Relaxed structures: Pnma Sr2Ge(100) on I-42d CuGaS2(103)

2 cells of Sr2Ge(100) on 2 of CuGaS2(103), with [010] along [010]; the film is strained by +3.2% and −0.5% in the plane and −0.8% along its normal. The learned potential PET-MAD placed the film on the substrate, for up to three pairs of terminations. DFT then relaxed up to 6 Å on each side of the interface, with the rest of the substrate held and the rest of the film rigid, and the same atoms of each slab alone.

The strained slab of Pnma Sr2Ge(100) alone (24 Ge and 48 Sr atoms), relaxed in r2SCAN+rVV10:
72
Lattice="5.3055 0 0 0 19.0472 0 0 0 38.4" pbc="T T F"
Sr 2.825 5.111 7.594
Sr 2.825 14.637 7.595
Sr 2.842 1.165 8.111
Sr 2.828 10.689 8.11
Ge 0.182 3.263 8.851
Ge 0.175 12.786 8.853
Ge 2.829 7.861 9.312
Ge 2.824 17.384 9.311
Sr 0.176 6.401 9.915
Sr 0.173 15.924 9.916
Sr 0.19 0.59 10.894
Sr 0.178 10.111 10.894
Sr 2.83 3.94 11.273
Sr 2.827 13.46 11.271
Sr 2.829 7.786 12.437
Sr 2.83 17.309 12.436
Ge 0.177 6.091 13.138
Ge 0.177 15.615 13.138
Ge 2.828 1.327 13.187
Ge 2.828 10.851 13.187
Sr 0.173 3.009 13.937
Sr 0.173 12.532 13.937
Sr 0.175 8.707 15.033
Sr 0.175 18.23 15.033
Sr 2.831 5.33 15.314
Sr 2.831 14.853 15.314
Sr 2.828 1.503 16.411
Sr 2.828 11.026 16.411
Ge 0.174 3.181 17.158
Ge 2.828 7.943 17.212
Ge 0.174 12.704 17.158
Ge 2.828 17.467 17.212
Sr 0.177 6.263 17.961
Sr 0.177 15.786 17.961
Sr 0.176 0.564 19.057
Sr 0.176 10.088 19.057
Sr 2.825 3.942 19.336
Sr 2.825 13.465 19.336
Sr 2.828 7.768 20.432
Sr 2.828 17.292 20.432
Ge 2.828 1.327 21.233
Ge 0.177 6.091 21.184
Ge 2.828 10.851 21.233
Ge 0.177 15.615 21.184
Sr 0.173 3.009 21.983
Sr 0.173 12.532 21.983
Sr 0.175 8.707 23.079
Sr 0.175 18.23 23.079
Sr 2.831 5.33 23.36
Sr 2.831 14.853 23.36
Sr 2.828 1.503 24.457
Sr 2.828 11.026 24.457
Ge 0.174 3.181 25.204
Ge 0.174 12.704 25.204
Ge 2.828 7.943 25.258
Ge 2.828 17.467 25.258
Sr 0.178 6.26 25.938
Sr 0.178 15.783 25.938
Sr 0.18 0.572 27.121
Sr 0.18 10.095 27.121
Sr 2.832 3.936 27.448
Sr 2.832 13.459 27.448
Sr 2.834 7.623 28.452
Sr 2.834 17.147 28.452
Ge 0.182 6.154 29.081
Ge 0.182 15.678 29.081
Ge 2.827 1.249 29.549
Ge 2.827 10.773 29.549
Sr 0.173 3.342 30.227
Sr 0.173 12.866 30.227
Sr 0.176 8.902 30.791
Sr 0.176 18.426 30.791

The interface (32 Cu, 32 Ga, 24 Ge, 64 S and 48 Sr atoms), relaxed in r2SCAN+rVV10:
200
Lattice="5.3055 0 0 0 19.0472 0 0 0 60.48" pbc="T T F"
S 3.676 8.848 6.897
S 1.023 18.371 6.897
Cu 2.532 0.661 7.523
S 3.888 5.256 7.514
Cu 5.185 10.185 7.523
S 1.235 14.78 7.514
Cu 4.878 7.234 7.917
Cu 2.226 16.758 7.917
Ga 4.896 3.707 8.6
Ga 2.243 13.23 8.6
S 4.034 1.616 8.683
S 1.381 11.139 8.683
Ga 2.722 9.225 8.873
Ga 0.069 18.748 8.873
S 1.332 7.414 9.304
S 3.985 16.937 9.304
Cu 2.847 5.596 9.51
Cu 0.194 15.12 9.51
S 1.325 3.845 10.041
S 3.978 13.369 10.041
Cu 2.58 1.969 10.441
Cu 5.233 11.492 10.441
S 1.306 0.111 10.789
S 3.959 9.635 10.789
Ga 0.02 7.828 11.126
Ga 2.673 17.352 11.126
S 3.961 6.007 11.489
S 1.308 15.53 11.489
Ga 0.003 4.203 11.894
Ga 2.655 13.726 11.894
S 3.979 2.358 12.237
S 1.326 11.881 12.237
Cu 0 0.533 12.602
Cu 2.653 10.057 12.602
S 1.329 8.23 12.967
S 3.982 17.754 12.967
Cu 2.653 6.403 13.331
Cu 0 15.927 13.331
S 1.326 4.579 13.697
S 3.979 14.102 13.697
Ga 2.653 2.75 14.059
Ga 0 12.274 14.059
S 1.324 0.923 14.424
S 3.977 10.447 14.424
Ga 0 8.62 14.788
Ga 2.653 18.144 14.788
S 3.979 6.791 15.151
S 1.326 16.315 15.151
Cu 0 4.967 15.517
Cu 2.653 14.49 15.517
S 3.982 3.14 15.881
S 1.329 12.664 15.881
Cu 0 1.313 16.245
Cu 2.653 10.837 16.245
S 1.326 9.012 16.611
S 3.979 18.536 16.611
Ga 2.653 7.183 16.974
Ga 0 16.707 16.974
S 1.324 5.357 17.338
S 3.977 14.88 17.338
Ga 2.653 3.53 17.702
Ga 0 13.054 17.702
S 1.326 1.701 18.065
S 3.979 11.225 18.065
Cu 0 9.4 18.431
Cu 2.653 18.924 18.431
S 3.982 7.573 18.795
S 1.329 17.097 18.795
Cu 0 5.747 19.159
Cu 2.653 15.27 19.159
S 3.979 3.922 19.525
S 1.326 13.446 19.525
Ga 0 2.093 19.888
Ga 2.653 11.617 19.888
S 3.977 0.267 20.252
S 1.324 9.79 20.252
Ga 2.653 7.963 20.616
Ga 0 17.487 20.616
S 1.326 6.135 20.979
S 3.979 15.658 20.979
Cu 2.653 4.31 21.345
Cu 0 13.834 21.345
S 1.329 2.483 21.709
S 3.982 12.007 21.709
Cu 2.653 0.657 22.074
Cu 0 10.18 22.074
S 3.979 8.356 22.439
S 1.326 17.879 22.439
Ga 0 6.527 22.802
Ga 2.653 16.05 22.802
S 3.977 4.7 23.166
S 1.324 14.224 23.166
Ga 0 2.873 23.531
Ga 2.653 12.397 23.531
S 3.979 1.045 23.894
S 1.326 10.568 23.894
Cu 2.663 8.774 24.25
Cu 5.252 18.238 24.214
S 1.396 6.896 24.549
S 3.983 16.381 24.59
Cu 2.646 5.041 24.996
Cu 0.078 14.595 25.1
S 1.286 3.239 25.377
S 4.012 12.767 25.372
Ga 2.643 1.43 25.75
Ga 0.113 10.988 25.816
S 4.106 9.122 25.98
S 1.288 18.64 26.01
Ga 0.061 7.254 26.348
Ga 2.505 16.716 26.293
S 4.051 5.438 26.744
S 1.299 14.972 27.041
Cu 5.181 3.499 27.186
Cu 2.711 13.192 27.224
Cu 5.186 0.058 27.7
S 3.688 1.839 27.722
S 1.465 11.323 27.664
Cu 2.887 9.549 27.806
S 4.011 17.137 27.908
S 1.569 7.621 27.987
Ga 3.007 5.922 28.741
S 1.267 4.246 28.872
S 4.282 13.467 28.902
Ga 5.2 15.613 29.078
S 4.215 9.851 29.684
Ga 0.265 11.71 29.725
S 0.603 0.64 29.751
Ga 2.139 2.368 29.782
Sr 3.081 18.462 30.105
Sr 1.562 8.769 30.461
Sr 2.308 14.375 30.677
Sr 1.685 5.079 31.547
Ge 5.118 16.321 31.658
Ge 1.476 11.735 32.072
Ge 2.683 2.196 32.236
Ge 4.286 6.908 32.205
Sr 5.25 0.567 32.541
Sr 4.24 10.121 32.55
Sr 4.882 13.826 33.666
Sr 2.315 17.011 33.867
Sr 4.504 4.196 33.995
Sr 1.799 7.71 34.217
Sr 1.951 11.501 35.12
Sr 2.07 1.865 35.209
Ge 4.664 0.226 35.942
Ge 4.664 9.75 35.942
Ge 2.01 4.986 35.992
Ge 2.01 14.51 35.992
Sr 4.66 6.667 36.742
Sr 4.66 16.191 36.742
Sr 4.662 2.842 37.838
Sr 4.662 12.366 37.838
Sr 2.013 8.988 38.119
Sr 2.013 18.512 38.119
Sr 2.01 5.162 39.215
Sr 2.01 14.685 39.215
Ge 2.01 2.078 40.016
Ge 4.662 6.84 39.962
Ge 2.01 11.602 40.016
Ge 4.662 16.363 39.962
Sr 4.664 0.398 40.766
Sr 4.664 9.921 40.766
Sr 4.663 4.223 41.862
Sr 4.663 13.747 41.862
Sr 2.007 7.6 42.141
Sr 2.007 17.124 42.141
Sr 2.01 1.903 43.237
Sr 2.01 11.427 43.237
Ge 4.664 0.226 43.988
Ge 2.01 4.986 44.038
Ge 4.664 9.75 43.988
Ge 2.01 14.51 44.038
Sr 4.66 6.667 44.788
Sr 4.66 16.191 44.788
Sr 4.662 2.842 45.884
Sr 4.662 12.366 45.884
Sr 2.013 8.988 46.165
Sr 2.013 18.512 46.165
Sr 2.01 5.162 47.261
Sr 2.01 14.685 47.261
Ge 4.662 6.84 48.009
Ge 4.662 16.363 48.009
Ge 2.01 2.078 48.062
Ge 2.01 11.602 48.062
Sr 4.665 0.395 48.743
Sr 4.665 9.918 48.743
Sr 4.667 4.231 49.926
Sr 4.667 13.754 49.926
Sr 2.013 7.594 50.253
Sr 2.013 17.118 50.253
Sr 2.015 1.758 51.256
Sr 2.015 11.282 51.256
Ge 4.669 0.289 51.886
Ge 4.669 9.813 51.886
Ge 2.008 4.908 52.354
Ge 2.008 14.431 52.354
Sr 4.66 7.001 53.032
Sr 4.66 16.525 53.032
Sr 4.663 3.037 53.596
Sr 4.663 12.561 53.596
